Relaxed surfaces of Y9In3N2 (P-3m1)

Miller indices refer to the conventional cell with roughly a = 6.9 Å, c = 8.4 Å. A slab's termination, or an adsorbate's site, needn't be the most stable one. Unless it was free, the lattice is the bulk crystal's, which may come from another functional.

A (0001) slab (6 In, 4 N and 18 Y atoms, net moment 5.6 μB), relaxed in r2SCAN+rVV10:
28
Lattice="6.8184 0 0 -3.4092 5.9049 0 0 0 29.2744" pbc="T T F"
Y 1.748 1.009 7.649
Y 5.071 1.009 7.649
Y 3.409 3.887 7.649
In 0 3.937 7.743
N 3.409 1.968 9.058
In 0 0 10.411
Y 3.409 0 10.446
Y -1.704 2.953 10.446
Y 1.704 2.953 10.446
N 0 3.937 11.83
Y 0 2.01 13.207
In 3.409 1.968 13.245
Y -1.669 4.9 13.207
Y 1.669 4.9 13.207
In 0 3.937 16.03
Y 1.74 1.005 16.068
Y 5.078 1.005 16.068
Y 3.409 3.895 16.068
N 3.409 1.968 17.444
Y 3.409 0 18.828
Y -1.705 2.952 18.828
Y 1.705 2.952 18.828
In 0 0 18.863
N 0 3.937 20.217
In 3.409 1.968 21.531
Y 0 2.018 21.625
Y -1.661 4.896 21.625
Y 1.661 4.896 21.625

A (10-11) slab (9 In, 6 N and 27 Y atoms, net moment 4.1 μB), relaxed in r2SCAN+rVV10 with the first 14 atoms held:
42
Lattice="6.8184 0 0 3.4092 10.2442 0 0 0 27.4328" pbc="T T F"
Y 1.67 1.765 12.496
Y 5.148 1.765 12.496
N 6.818 3.455 12.508
Y 5.114 5.139 12.492
Y 8.523 5.139 12.492
N 3.409 6.823 12.475
Y 5.079 8.512 12.487
Y 8.557 8.512 12.487
In 6.818 0.013 14.898
In 3.409 3.437 14.904
Y 6.818 3.437 14.904
Y 3.409 6.845 14.851
In 6.818 6.861 14.911
Y 3.409 0.029 14.958
Y 1.759 1.625 7.602
Y 5.06 1.625 7.602
Y 1.762 5.227 7.611
Y 5.056 5.227 7.611
Y 5.11 8.54 7.588
Y 8.527 8.54 7.588
N 3.409 6.861 7.746
N 6.818 10.224 7.75
In 3.409 3.422 10.029
In 6.818 6.835 10.046
Y 6.818 10.222 10.042
In 6.818 0.022 10.053
Y 6.818 3.432 10.082
Y 3.409 6.861 10.097
Y 1.705 1.735 17.334
Y 5.113 1.735 17.334
N 3.409 0.033 17.38
N 6.818 3.435 17.356
Y 5.142 5.12 17.364
Y 8.494 5.12 17.364
Y 5.144 8.588 17.372
Y 8.493 8.588 17.372
In 6.818 0.005 19.497
In 3.409 3.464 19.494
In 6.818 6.85 19.528
Y 3.409 0.044 19.729
Y 6.818 3.424 19.72
Y 3.409 6.854 19.955

A (10-10) slab (12 In, 8 N and 36 Y atoms, net moment 10.6 μB), relaxed in r2SCAN+rVV10:
56
Lattice="6.8184 0 0 0 16.7422 0 0 0 27.1098" pbc="T T F"
Y 3.409 16.623 7.827
In 0 0.203 7.944
Y 1.757 2.751 8.611
Y 5.062 2.751 8.611
Y 1.799 11.2 8.629
Y 5.019 11.2 8.629
Y 0 14.156 9.52
N 3.409 1.371 9.63
Y 0 5.641 9.563
In 3.409 5.529 9.697
N 3.409 9.948 9.687
In 3.409 13.948 9.745
Y 1.733 8.383 10.48
Y 5.085 8.383 10.48
Y 1.704 0.045 10.701
Y 5.114 0.045 10.701
N 0 7.004 11.484
In 0 11.192 11.525
In 0 2.831 11.597
Y 3.409 2.785 11.565
Y 3.409 11.125 11.626
N 0 15.362 11.617
Y 1.662 5.647 12.509
Y 5.156 5.647 12.509
Y 1.641 13.964 12.517
Y 5.178 13.964 12.517
Y 0 8.417 13.446
In 3.409 8.375 13.482
In 3.409 16.738 13.628
Y 0 16.696 13.664
Y 1.662 2.725 14.6
Y 5.156 2.725 14.6
Y 1.641 11.15 14.592
Y 5.178 11.15 14.592
In 0 5.54 15.513
Y 3.409 5.586 15.545
N 0 9.751 15.493
Y 3.409 13.989 15.484
N 0 1.367 15.625
In 0 13.921 15.584
Y 1.704 8.326 16.409
Y 5.114 8.326 16.409
Y 1.733 16.73 16.63
Y 5.085 16.73 16.63
In 3.409 2.843 17.413
In 3.409 11.166 17.364
N 3.409 15.165 17.422
Y 0 2.73 17.547
N 3.409 7 17.48
Y 0 10.957 17.589
Y 1.757 5.62 18.499
Y 5.062 5.62 18.499
Y 1.799 13.914 18.481
Y 5.019 13.914 18.481
In 0 8.168 19.166
Y 3.409 8.491 19.283

A (01-11) slab (9 In, 6 N and 27 Y atoms, net moment 4.6 μB), relaxed in r2SCAN+rVV10 with the first 14 atoms held:
42
Lattice="6.8184 0 0 -3.4092 10.2442 0 0 0 28.965" pbc="T T F"
Y 1.705 5.105 12.475
Y 5.114 5.105 12.475
In 0 2.249 13.286
Y 3.409 2.311 13.291
N 3.409 4.556 14.067
Y -1.739 9.637 14.121
Y 1.739 9.637 14.121
In 0 6.807 14.888
Y 3.409 6.807 14.888
Y 1.739 3.978 15.655
Y 5.079 3.978 15.655
N 3.409 9.059 15.708
Y 0 1.06 16.485
In 3.409 1.122 16.49
Y 1.674 1.8 7.736
Y 5.144 1.8 7.736
Y 3.409 9.146 8.368
In 0 9.158 8.515
Y -1.65 6.134 9.205
Y 1.65 6.134 9.205
N 0 1.105 9.252
In 3.409 3.378 10.07
Y 0 3.351 10.197
Y 1.668 0.519 10.822
Y 5.15 0.519 10.822
N 0 5.658 10.826
Y 0 7.878 11.619
In 3.409 7.915 11.594
Y -1.7 8.552 17.34
Y 1.7 8.552 17.34
In 3.409 5.686 18.113
Y 0 5.759 18.083
N 0 7.999 18.938
Y 1.69 2.761 19.005
Y 5.128 2.761 19.005
In 3.409 10.135 19.639
Y 3.409 0.028 19.925
N 3.409 2.357 20.33
Y -1.668 7.335 20.519
Y 1.668 7.335 20.519
In 0 4.643 21.064
Y 3.409 4.184 21.492

A (11-20) slab (12 In, 8 N and 36 Y atoms, net moment 12.7 μB), relaxed in r2SCAN+rVV10:
56
Lattice="8.3711 0 0 0 11.8098 0 0 0 29.0054" pbc="T T F"
Y 6.058 10.472 7.908
Y 0.25 2.84 7.999
Y 2.961 6.727 7.985
Y 5.59 2.082 9.214
Y 8.29 5.981 9.23
Y 2.623 9.82 9.207
N 7.149 3.843 9.363
N 1.542 7.763 9.393
In 8.268 0.076 9.557
In 2.707 4.017 9.583
In 5.449 7.941 9.573
Y 5.525 4.981 10.773
Y 2.616 1.108 10.93
Y 8.238 8.929 10.901
Y 2.634 6.983 11.238
Y 5.477 10.893 11.21
Y 8.261 3.051 11.275
In 5.538 1.987 12.745
In 2.76 9.87 12.741
Y 8.345 0.006 12.82
N 1.363 1.981 12.818
Y 2.792 3.89 12.848
In 8.343 5.93 12.783
N 6.974 9.846 12.786
Y 5.622 7.904 12.854
Y 2.833 0.94 14.316
Y 5.676 4.85 14.405
Y 0.079 8.816 14.367
Y 0.079 2.911 14.638
Y 5.676 10.755 14.601
Y 2.833 6.844 14.69
In 8.343 0.025 16.223
Y 5.622 1.999 16.152
N 6.974 3.941 16.22
Y 8.345 5.91 16.186
N 1.363 7.885 16.187
Y 2.792 9.795 16.157
In 2.76 3.966 16.264
In 5.538 7.891 16.26
Y 8.261 8.956 17.731
Y 2.634 1.078 17.767
Y 5.477 4.988 17.796
Y 8.238 3.024 18.104
Y 2.616 7.013 18.075
Y 5.525 10.885 18.232
In 5.449 2.036 19.433
In 8.268 5.981 19.448
In 2.707 9.922 19.423
N 1.542 1.858 19.613
N 7.149 9.748 19.643
Y 8.29 0.076 19.775
Y 2.623 3.915 19.799
Y 5.59 7.987 19.791
Y 2.961 0.822 21.021
Y 0.25 8.745 21.006
Y 6.058 4.567 21.097

A (11-21) slab (12 In, 8 N and 36 Y atoms, net moment 8.5 μB), relaxed in r2SCAN+rVV10 with the first 23 atoms held:
56
Lattice="10.7966 0 0 4.3375 9.8869 0 0 0 28.3966" pbc="T T F"
In 4.338 2.834 11.846
Y 11.905 7.777 11.846
Y 2.202 0.239 12.418
N 7.55 0.23 12.362
Y 9.791 5.197 12.354
Y 7.571 2.548 12.885
In 4.357 7.548 12.903
Y 5.414 0.01 13.425
Y 2.185 4.954 13.425
In 10.809 2.359 13.947
Y 7.595 7.36 13.965
Y 12.963 9.668 14.432
Y 5.375 4.71 14.495
N 7.615 9.677 14.488
Y 3.261 2.13 15.004
In 10.828 7.074 15.004
N 3.244 4.47 15.519
Y 5.485 9.437 15.512
Y 8.693 4.48 15.575
Y 3.265 6.788 16.042
In 6.51 1.902 16.06
Y 11.905 4.251 16.582
Y 8.675 9.194 16.582
Y 9.984 9.003 7.618
Y 7.491 6.142 8.153
N 5.27 1.136 8.39
Y 5.526 3.464 8.575
In 12.859 8.388 8.891
Y 3.242 0.968 9.155
Y 10.845 5.892 9.199
N 5.52 5.853 9.281
Y 5.234 8.137 9.557
In 8.622 3.439 9.86
Y 3.253 5.592 10.188
Y 6.523 0.757 10.291
Y 11.84 3.124 10.787
In 8.636 8.008 10.779
Y 9.674 0.481 11.232
Y 6.44 5.433 11.3
N 11.892 5.408 11.313
Y 9.775 1.688 17.131
In 6.512 6.621 17.114
Y 11.886 9.011 17.587
N 9.761 3.993 17.711
Y 4.229 4.118 17.703
In 2.19 1.354 18.129
Y 9.808 6.377 18.082
N 9.755 8.744 18.694
Y 7.663 3.871 18.755
In 12.853 6.174 18.991
Y 4.283 8.638 18.96
Y 5.357 1.135 19.264
Y 10.915 3.507 19.665
Y 7.689 8.315 19.738
In 8.507 1.029 19.974
Y 11.054 8.234 20.602

A (02-21) slab (12 In, 8 N and 36 Y atoms, net moment 13.7 μB), relaxed in r2SCAN+rVV10:
56
Lattice="6.8184 0 0 -3.4092 17.753 0 0 0 26.4563" pbc="T T F"
N 0 7.895 8.119
Y 1.688 6.902 8.804
Y 5.13 6.902 8.804
Y 0 9.874 8.911
Y 1.656 0.924 9.015
Y 5.162 0.924 9.015
Y 3.409 3.832 8.98
Y 3.409 15.805 9.02
In 0 3.863 9.143
Y -1.669 12.787 9.052
Y 1.669 12.787 9.052
In 3.409 9.902 9.183
In 0 15.751 9.168
N 3.409 17.746 10.432
N 0 11.87 10.466
Y 0 1.944 11.846
In 3.409 1.949 11.784
Y 1.672 4.894 11.813
Y 5.146 4.894 11.813
Y 3.409 7.952 11.828
Y -1.691 10.83 11.836
Y 1.691 10.83 11.836
Y 0 13.751 11.833
In 3.409 13.8 11.809
Y -1.747 16.769 11.795
Y 1.747 16.769 11.795
In 0 7.877 11.869
N 0 3.926 13.221
N 3.409 9.86 13.235
Y 3.409 0.036 14.623
Y 1.718 2.956 14.62
Y 5.1 2.956 14.62
Y 0 5.835 14.628
In 3.409 5.91 14.587
Y 1.737 8.893 14.643
Y 5.081 8.893 14.643
Y 3.409 11.842 14.61
In 3.409 17.74 14.647
In 0 11.838 14.672
Y -1.747 14.771 14.661
Y 1.747 14.771 14.661
N 3.409 1.917 15.99
N 3.409 13.794 16.024
In 0 3.884 17.274
In 3.409 9.924 17.313
In 0 15.789 17.288
Y 1.74 1 17.404
Y 5.078 1 17.404
Y -1.753 12.862 17.442
Y 1.753 12.862 17.442
Y 3.409 15.735 17.436
Y 3.409 3.912 17.545
Y 0 9.955 17.477
Y 1.721 6.884 17.652
Y 5.097 6.884 17.652
N 3.409 5.892 18.338

A (10-10) slab (6 In, 4 N and 18 Y atoms, net moment 5.6 μB), relaxed in r2SCAN+rVV10 with the first 9 atoms held:
28
Lattice="6.8184 0 0 0 8.3711 0 0 0 26.1058" pbc="T T F"
Y 1.67 5.617 11.547
Y 5.148 5.617 11.547
Y 0 0 12.551
In 3.409 0 12.551
Y 1.67 2.754 13.555
Y 5.148 2.754 13.555
N 0 1.367 14.519
In 0 5.569 14.519
Y 3.409 5.617 14.559
Y 1.806 2.746 7.653
Y 5.012 2.746 7.653
Y 0 5.634 8.598
N 3.409 1.503 8.727
In 3.409 5.492 8.726
Y 1.734 8.349 9.555
Y 5.084 8.349 9.555
N 0 6.967 10.531
Y 3.409 2.734 10.631
In 0 2.796 10.555
Y 1.704 8.342 15.478
Y 5.114 8.342 15.478
In 3.409 2.802 16.389
N 3.409 6.983 16.528
Y 0 2.622 16.565
Y 1.752 5.603 17.51
Y 5.066 5.603 17.51
In 0 8.155 18.193
Y 3.409 0.102 18.33

A (01-12) slab (12 In, 8 N and 36 Y atoms, net moment 2.8 μB), relaxed in r2SCAN+rVV10:
56
Lattice="6.8184 0 0 0 14.4757 0 0 0 28.9589" pbc="T T F"
Y 5.179 7.055 7.744
Y 1.703 7.171 7.725
Y 4.82 2.518 7.953
Y 6.796 0.093 9.016
Y 6.808 9.599 9.219
N 6.587 2.368 9.387
Y 0.035 4.755 9.423
N 0.027 7.207 9.413
In 3.436 9.495 9.39
In 3.49 0.041 9.528
In 3.437 4.91 9.484
Y 1.755 2.357 10.751
Y 1.793 12.088 10.97
Y 5.104 12.058 11.04
Y 1.739 7.235 11.068
Y 5.172 7.235 11.128
Y 5.224 2.341 11.214
In 0.013 9.657 12.736
In 0.015 14.421 12.747
In 0.003 4.804 12.784
Y 3.401 4.867 12.797
N 3.446 7.229 12.806
Y 3.424 9.652 12.757
N 3.423 12.035 12.751
Y 3.395 14.385 12.802
Y 1.615 2.37 14.42
Y 1.695 7.247 14.371
Y 5.024 7.241 14.539
Y 1.694 12.039 14.457
Y 5.103 12.047 14.502
Y 5.105 2.365 14.588
N 0.037 2.382 16.153
Y 6.81 4.745 16.162
In 3.412 4.807 16.175
In 3.424 9.666 16.212
Y 6.804 9.702 16.157
N 0.014 12.052 16.208
Y 0.015 14.435 16.202
In 3.422 14.43 16.223
Y 1.815 7.271 17.745
Y 1.763 2.376 17.831
Y 5.148 2.376 17.891
Y 1.695 12.029 17.919
Y 5.202 11.999 17.988
Y 5.164 7.254 18.208
In 0.081 9.571 19.43
N 3.436 2.404 19.546
In 0.027 4.701 19.475
Y 3.444 4.856 19.536
In 0.027 0.116 19.568
N 3.177 7.243 19.572
Y 3.399 0.012 19.74
Y 3.387 9.518 19.943
Y 1.411 7.093 21.006
Y 5.112 2.44 21.233
Y 1.77 2.557 21.215

A (01-11) slab (9 In, 6 N and 27 Y atoms, net moment 7 μB), relaxed in r2SCAN+rVV10:
42
Lattice="6.8184 0 0 -3.4092 10.2442 0 0 0 29.7757" pbc="T T F"
Y 4.811 1.642 7.957
Y 3.419 9.269 8.321
In 0.084 9 8.614
Y -1.605 6.144 9.196
Y 1.684 6.198 9.219
N -0.237 1.079 9.283
Y 0.021 3.343 10.04
In 3.444 3.45 10.165
Y 1.765 0.641 10.572
N 0.034 5.649 10.842
Y 5.218 0.465 11.018
In 3.439 7.916 11.607
Y -0.013 7.864 11.651
Y 1.751 5.106 12.435
Y -1.66 5.086 12.487
In 0.014 2.257 13.278
Y 3.405 2.308 13.312
Y -1.781 9.653 14.028
N 3.451 4.556 14.081
Y 1.706 9.597 14.19
In 0.016 6.807 14.888
Y 3.444 6.807 14.888
Y 1.706 4.017 15.586
Y 5.037 3.961 15.748
N 3.451 9.059 15.694
Y -0.005 1.062 16.464
In 3.423 1.114 16.497
Y -1.66 8.528 17.289
Y 1.751 8.508 17.341
Y -0.013 5.75 18.125
In 3.439 5.699 18.169
Y 1.808 2.905 18.757
N 0.034 7.966 18.934
Y 5.174 2.73 19.204
In -3.374 10.165 19.611
Y 3.431 0.027 19.736
N 3.172 2.291 20.493
Y 1.684 7.417 20.557
Y -1.605 7.471 20.58
In 0.084 4.615 21.162
Y 3.419 4.346 21.454
Y 1.402 1.728 21.819

A (12-31) slab (15 In, 10 N and 45 Y atoms, net moment 12.7 μB), relaxed in r2SCAN+rVV10 with the first 30 atoms held:
70
Lattice="10.7966 0 0 -0.0315 14.4757 0 0 0 27.4665" pbc="T T F"
Y 3.23 2.416 11.577
In 8.612 9.654 11.577
N 7.519 5.649 11.943
Y 7.575 12.882 11.92
Y 2.171 5.596 11.963
In 6.478 1.606 12.293
Y 1.049 8.887 12.334
Y 5.383 4.829 12.655
Y 10.765 12.067 12.655
Y 9.716 0.771 12.976
In 4.287 8.053 13.017
Y 8.594 4.063 13.347
N 3.246 4.009 13.366
Y 3.159 11.252 13.39
In 2.153 0.005 13.733
Y 7.536 7.243 13.733
Y 1.116 3.233 14.076
Y 6.477 10.423 14.12
N 1.028 10.476 14.1
In -0.012 6.432 14.449
Y 5.355 13.714 14.49
Y 4.306 2.418 14.811
Y 9.689 9.656 14.811
Y 3.225 5.598 15.133
In 8.593 12.879 15.174
Y 7.496 1.603 15.547
N 7.552 8.836 15.523
Y 2.104 8.889 15.503
In 6.459 4.831 15.89
Y 1.045 12.069 15.89
Y 4.421 10.524 7.724
Y 2.901 13.734 8.05
Y 7.448 9.519 8.48
Y 2.032 2.599 8.584
In 6.436 12.797 8.827
Y 5.27 1.611 8.957
N 5.312 8.95 9.198
Y 9.853 11.999 9.43
Y 3.196 8.011 9.518
In 4.318 4.729 9.55
Y 8.708 0.729 9.722
N 3.174 0.876 9.728
Y 7.548 4.081 10.107
In 2.21 11.313 10.188
Y 6.299 7.178 10.495
Y 1.074 0.023 10.61
In 10.719 3.216 10.941
Y 5.316 10.408 10.93
Y 9.584 6.509 11.022
N 9.675 13.603 11.134
Y 4.289 13.762 11.143
Y 10.731 0.692 16.083
N 5.374 0.835 16.31
Y 5.464 8.018 16.443
In 4.392 11.293 16.47
Y 9.861 3.976 16.659
Y 8.694 7.264 16.934
Y 3.152 14.454 16.999
In 2.176 3.213 17.166
Y 7.609 10.433 17.32
Y 6.432 13.76 17.71
N 0.939 13.946 17.679
In 10.713 9.636 17.822
Y 5.29 2.532 17.989
Y 0.966 6.407 18.007
N 9.712 5.617 18.178
In 8.556 1.629 18.578
Y 9.952 12.878 18.557
Y 7.935 4.808 19.118
Y 0.853 1.198 19.173

A (11-21) slab (12 In, 8 N and 36 Y atoms, net moment 10.4 μB), relaxed in r2SCAN+rVV10 with the first 22 atoms held:
56
Lattice="10.7966 0 0 4.3375 9.8869 0 0 0 27.9295" pbc="T T F"
Y 10.779 1.188 11.814
N 5.431 1.197 11.871
Y 7.528 6.117 11.878
Y 5.414 3.537 12.386
In 12.981 8.48 12.386
Y 3.3 0.957 12.894
N 5.397 5.877 12.902
Y 10.846 5.886 12.958
In 8.663 3.308 13.443
Y 5.418 8.194 13.425
Y 6.491 0.714 13.965
Y 3.261 5.657 13.965
Y 11.901 3.12 14.505
In 8.656 8.006 14.487
Y 9.681 0.47 15.035
Y 6.473 5.428 14.972
N 11.921 5.437 15.028
In 4.338 2.834 15.543
Y 11.905 7.777 15.543
Y 2.202 0.239 16.115
N 7.55 0.23 16.059
Y 9.791 5.197 16.052
Y 5.24 7.255 7.707
Y 3.37 4.588 8.193
In 10.789 9.295 8.5
Y 0.994 1.703 8.635
Y 8.54 7.057 8.572
N 3.318 6.8 8.806
Y 13.853 9.201 9.166
In 6.432 4.398 9.319
Y 11.905 6.554 9.618
Y 4.375 1.54 9.724
N 9.862 1.603 9.796
Y 9.689 3.933 10.114
In 6.462 8.96 10.356
Y 7.555 1.484 10.71
Y 4.304 6.417 10.873
In 2.171 3.744 11.283
Y 9.798 8.756 11.372
Y 7.602 2.586 16.608
In 4.354 7.562 16.65
Y 5.378 0.091 17.055
Y 12.931 4.908 17.113
In 10.844 2.262 17.569
Y 7.685 7.299 17.695
Y 12.882 9.706 18.221
Y 5.451 4.771 18.315
N 7.632 9.719 18.258
In 10.78 7.057 18.595
Y 3.22 2.276 18.883
N 3.354 4.605 19.018
Y 5.533 9.367 19.232
Y 9.015 4.257 19.312
In 6.427 1.958 19.486
Y 2.947 6.549 19.826
Y 8.928 9.271 20.117
